Relaxed structures: amorphous C95B5 at 3.021 g/cm³

A learned potential made each cell by melting and quenching, and DFT then relaxed it at 0 K.

A cell of the glass, at a fixed density (B4C93), relaxed in r2SCAN+rVV10:
97
Lattice="8.6077 0 0 0 8.6077 0 0 0 8.6077" pbc="T T T"
C 7.944 4.178 0.066
C 1.63 2.771 0.209
B 4.9 7.303 0.178
C 0.405 6.532 0.282
C 1.341 7.504 0.319
C 0.479 1.898 0.384
C 7.957 2.942 0.617
C 7.005 5.396 0.638
C 4.964 2.624 1.09
C 2.728 4.623 1.135
C 5.652 4.867 1.139
C 1.62 3.786 1.234
C 4.119 0.5 1.274
C 7.157 0.408 1.373
C 7.97 6.304 1.41
C 1.392 8.346 1.522
C 1.036 1.153 1.582
C 4.675 6.978 1.591
C 5.814 3.561 1.837
C 4.285 1.701 1.854
C 7.237 2.921 1.863
C 7.304 7.689 1.927
C 4.766 5.667 2.122
C 4.024 8.001 2.136
C 7.152 1.492 2.342
C 3.261 5.202 2.354
C 1.375 1.962 2.64
C 1.002 3.411 2.654
C 1.759 7.772 2.684
C 8.034 3.869 2.821
C 8.161 5.464 2.755
C 2.18 6.38 3.115
C 6.778 7.515 3.179
C 4.009 1.821 3.301
C 5.625 3.873 3.347
C 5.407 5.391 3.436
C 2.412 1.543 3.603
C 6.832 6.109 3.613
C 3.717 8.072 3.565
C 2.309 0.071 3.74
C 6.985 1.277 3.66
C 3.254 4.369 3.669
C 0.939 5.593 3.668
C 4.332 3.2 3.899
C 1.616 4.165 3.874
C 7.008 3.681 4.043
C 6.291 0.042 4.052
C 4.702 0.471 4.081
C 3.265 6.746 4.224
C 4.108 5.502 4.4
C 7.125 2.355 4.643
C 2.213 2.055 5.025
B 0.291 6.299 4.979
C 7.254 5.984 5.053
C 0.415 7.855 5.097
C 1.787 8.38 5.15
C 1.336 3.321 5.189
C 7.036 4.534 5.327
C 4.498 2.909 5.415
C 4.462 0.593 5.542
C 8.152 0.116 5.64
C 8.469 2.644 5.581
C 2.818 7.348 5.562
C 6.686 8.461 5.562
C 5.988 2.381 5.693
C 3.559 1.8 5.759
C 4.488 5.36 5.781
C 1.64 1.039 5.99
C 6.563 6.984 5.989
C 3.989 7.957 6.219
C 5.749 0.958 6.263
C 0.169 1.294 6.349
C 7.842 3.763 6.364
C 4.235 4.016 6.421
C 1.077 5.943 6.395
C 4.999 6.605 6.414
C 6.437 3.564 6.5
B 1.52 4.312 6.56
C 2.142 6.781 6.708
C 2.754 1.371 7
C 7.365 6.688 7.224
C 2.96 3.966 7.306
C 8.591 4.464 7.434
C 5.34 3.738 7.506
C 0.061 6.002 7.463
C 3.356 8.594 7.533
C 5.576 1.058 7.817
C 8.347 1.259 7.834
C 2.516 2.608 7.8
C 5.157 6.217 7.841
C 2.285 7.581 7.825
C 6.563 6.275 8.179
C 5.228 2.467 8.309
C 4.879 4.861 8.435
C 4.525 0.145 8.48
B 7.034 0.829 8.463
C 3.418 4.634 8.553

A cell of the glass, at a fixed density (B6C95), relaxed in r2SCAN+rVV10:
101
Lattice="8.7191 0 0 0 8.7191 0 0 0 8.7191" pbc="T T T"
C 4.655 0.79 0.034
C 7.163 1.28 0.219
C 5.568 4.353 0.33
C 1.32 7.627 0.261
C 5.725 1.779 0.434
C 7.695 8.568 0.358
C 7.948 4.683 0.63
C 3.357 1.297 0.734
C 4.206 3.757 0.715
C 6.512 7.61 0.663
C 8.297 2.22 0.783
C 3.147 4.844 0.765
C 5.064 8.225 0.832
C 1.743 4.212 0.87
C 4.111 7.107 0.896
C 1.066 1.782 1.034
C 2.635 7.537 1.241
C 0.263 8.236 1.235
C 6.591 4.488 1.339
C 3.996 2.58 1.609
C 0.518 4.827 1.629
C 2.66 0.274 1.707
C 1.647 2.989 1.816
C 1.16 0.599 1.895
C 5.491 2.136 1.852
C 6.945 6.902 1.984
C 6.548 3.211 2.193
C 4.645 6.259 2.222
C 7.975 2.636 2.286
C 3.343 5.424 2.288
C 6.137 5.646 2.255
B 8.464 7.193 2.32
C 2.299 6.658 2.432
C 0.44 3.628 2.582
C 0.855 6.113 2.565
C 2.937 2.902 2.65
C 4.777 8.709 2.762
C 3.335 0.315 3.008
C 5.705 1.142 2.995
C 7.064 0.521 3.142
C 8.097 1.364 3.143
C 3.185 4.3 3.261
C 7.227 7.755 3.274
C 0.766 0.889 3.35
C 6.078 3.584 3.501
C 4.913 7.362 3.514
C 6.157 4.926 3.582
C 2.652 7.808 3.709
C 3.07 1.751 3.773
C 0.802 4.267 3.88
C 0.863 5.639 3.945
C 5.563 2.328 4.23
C 1.677 1.567 4.25
C 6.228 7.226 4.34
C 3.756 7.208 4.438
B 1.394 8.407 4.4
C 4.115 2.495 4.763
B 3.643 4.166 4.753
C 6.134 5.676 4.805
C 0.913 3.717 5.23
C 6.386 2.052 5.409
C 1.374 2.279 5.489
C 8.103 4.036 5.458
C 4.751 5.22 5.486
C 7.425 5.288 5.534
B 0.891 6.438 5.486
C 4.007 6.481 5.716
C 7.403 2.84 5.819
C 2.315 4.223 5.831
C 6.143 8.039 5.809
C 1.329 8.106 5.88
C 8.103 6.37 6.048
C 4.76 7.694 6.04
C 4.02 2.363 6.329
C 6.06 0.94 6.387
C 2.561 2.798 6.423
C 1.963 5.539 6.528
C 3.896 8.585 6.555
C 0.652 1.777 6.752
C 5.119 4.67 6.788
C 7.212 7.382 6.814
C 3.048 6.489 6.933
C 2.593 7.981 6.87
C 0.625 0.227 6.965
C 4.578 1.035 6.988
C 4.881 3.369 7.05
C 8.009 2.362 7.07
C 7.194 1.148 7.419
C 7.966 8.559 7.482
C 1.732 2.479 7.6
C 1.134 5.272 7.693
C 5.441 5.477 8.019
C 1.734 8.694 7.975
C 6.662 6.57 8.146
B 1.073 3.789 8.211
C 5.256 3.088 8.419
B 3.88 6.047 8.4
C 0.627 6.375 8.411
C 8.321 3.359 8.513
C 2.076 1.439 8.614
C 7.988 5.936 8.586

A cell of the glass, at a fixed density (B4C93), relaxed in r2SCAN+rVV10:
97
Lattice="8.6077 0 0 0 8.6077 0 0 0 8.6077" pbc="T T T"
C 7.989 0.863 0.022
C 2.946 1.671 0.027
C 2.967 4.385 0.043
C 1.547 3.684 0.05
C 5.43 1.878 0.232
C 8.486 5.581 0.213
C 3.287 5.838 0.203
C 0.009 7.041 0.287
C 6.058 3.156 0.71
C 6.076 5.987 0.707
C 6.323 7.536 0.72
C 4.086 8.358 0.741
C 1.569 0.132 0.799
C 1.039 7.411 1.035
B 5.008 0.91 1.35
C 0.726 3.679 1.285
C 7.879 1.403 1.431
C 2.907 1.734 1.571
C 0.347 5.096 1.591
C 8.561 2.678 1.821
C 5.6 3.842 1.818
C 3.038 6.221 1.842
C 1.866 0.978 2.007
C 6.109 5.263 2.033
C 1.485 6.335 1.971
C 3.759 7.541 1.955
C 6.074 8.347 1.977
C 4.19 1.843 2.328
C 7.142 0.668 2.375
C 4.543 3.275 2.541
C 7.756 5.228 2.559
C 5.047 7.476 2.778
C 5.251 5.978 3.117
C 8.289 2.963 3.218
C 3.74 5.495 3.212
C 0.844 6.925 3.212
C 3.616 4.005 3.278
C 8.092 6.475 3.29
C 3.801 8.186 3.324
C 1.421 0.927 3.463
C 3.931 1.066 3.572
C 7.75 4.148 3.589
C 7.332 0.929 3.834
C 0.061 1.686 3.961
C 2.587 3.315 3.968
C 2.595 1.744 4.096
C 1.421 8.03 4.119
C 7.137 6.897 4.157
C 6.007 5.897 4.463
C 3.13 6.15 4.524
C 2.929 7.662 4.469
C 6.209 1.813 4.588
C 4.947 1.001 4.737
C 7.367 8.21 4.663
C 1.659 4.045 4.78
C 6.938 4.527 4.805
C 1.789 5.447 4.899
C 6.133 3.167 5.107
C 0.144 2.009 5.402
C 2.725 1.802 5.53
C 4.962 6.388 5.543
B 0.62 7.734 5.546
C 0.749 3.298 5.76
C 0.726 6.123 5.817
C 4.932 7.911 5.844
C 3.969 1.211 5.851
C 3.511 8.3 5.946
C 7.838 5.189 6.025
C 7.685 8.413 5.986
C 7.931 1.234 6.226
C 5.192 3.232 6.155
B 1.719 2.293 6.487
C 4.76 1.949 6.815
C 8.519 4.034 6.764
C 4.825 4.276 6.946
C 5.263 5.683 6.907
C 6.859 5.948 7.018
B 1.216 8.569 6.961
C 1.486 5.818 7.086
C 7.02 7.608 7.099
C 2.674 8.018 7.231
C 5.66 8.293 7.177
C 7.363 1.702 7.445
C 5.902 1.245 7.498
C 7.578 3.163 7.524
C 2.453 6.567 7.668
C 0.791 4.744 7.794
C 1.665 2.214 8.044
C 3.938 3.764 7.964
C 4.12 2.342 8.094
C 0.812 0.852 8.292
C 4.786 6.188 8.349
C 6.886 3.851 8.427
C 7.076 5.32 8.43
C 5.074 7.669 8.458
C 7.55 7.951 8.484
C 2.918 0.169 8.568

A cell of the glass, at a fixed density (B4C94), relaxed in r2SCAN+rVV10:
98
Lattice="8.6373 0 0 0 8.6373 0 0 0 8.6373" pbc="T T T"
C 6.218 5.853 0.075
C 7.271 0.804 0.155
C 3.664 5.845 0.16
C 3.583 2.093 0.311
C 5.792 0.12 0.428
C 6.475 3.386 0.396
C 4.284 4.469 0.422
C 3.062 7.988 1.054
C 8.334 6.633 1.237
B 7.641 4.414 1.369
C 6.976 5.836 1.418
C 3.351 6.713 1.371
C 7.883 0.792 1.612
C 3.586 1.783 1.629
C 5.874 3.272 1.755
C 5.729 8.586 1.878
C 4.635 4.131 1.961
C 3.373 0.333 2.103
C 7.995 7.916 2.061
C 0.565 1.436 2.199
C 0.62 5.734 2.232
C 0.942 2.903 2.29
C 2.159 3.513 2.382
C 6.73 1.086 2.509
C 8.595 4.085 2.495
C 3.516 2.965 2.559
B 1.934 5.015 2.644
C 6.074 2.344 2.724
C 6.653 7.692 2.723
C 6.44 6.162 2.789
C 4.03 6.783 2.773
C 4.571 8.275 2.753
C 1.17 0.394 2.908
C 4.993 5.54 2.99
C 2.512 0.143 3.321
C 0.239 7.937 3.26
C 0.25 6.404 3.551
C 6.842 0.258 3.779
C 8.08 4.292 3.883
C 7.52 5.782 3.906
C 2.966 6.951 3.892
C 3.746 2.423 3.999
C 5.31 2.365 4.033
C 2.4 5.559 4.019
C 4.603 0.109 4.279
C 3.283 0.921 4.313
C 8.126 8.583 4.443
B 7.057 3.363 4.49
C 4.881 5.066 4.454
C 5.788 0.933 4.634
C 5.624 3.691 4.808
B 1.054 5.776 4.82
C 3.406 4.85 4.945
C 0.545 4.221 5.144
C 1.584 3.06 5.193
C 3.104 3.348 5.176
C 7.032 6.238 5.359
C 5.471 6.38 5.413
C 4.61 7.734 5.418
C 8.484 1.199 5.506
C 1.288 1.742 5.471
C 3.252 7.142 5.454
C 2.505 0.843 5.605
C 7.565 2.486 5.631
C 8.006 7.535 5.615
C 0.843 6.961 5.919
C 2.138 8.008 5.987
C 6.152 0.786 6.18
C 8.163 3.816 6.235
C 3.385 5.738 6.24
C 5.37 3.275 6.259
C 7.647 0.096 6.463
C 3.94 2.822 6.488
C 7.166 5.081 6.491
C 4.877 0.114 6.62
C 3.634 1.298 6.631
C 6.457 2.195 6.632
C 4.868 5.82 6.688
C 5.703 4.565 6.942
C 1.228 6.615 7.489
C 1.974 7.928 7.5
C 2.426 5.501 7.611
C 8.432 3.299 7.691
C 0.936 0.353 7.909
C 1.208 2.968 7.945
C 2.187 3.947 7.948
C 7.525 5.661 7.865
C 8.155 8.522 7.894
C 3.048 1.166 8.005
C 1.576 1.549 8.032
C 4.804 8.113 8.013
C 7.148 2.3 8.074
C 4.955 6.571 8.055
C 3.524 3.397 8.271
C 8.513 6.795 8.303
C 3.18 8.376 8.329
C 5.656 4.475 8.428
C 8.011 4.402 8.567
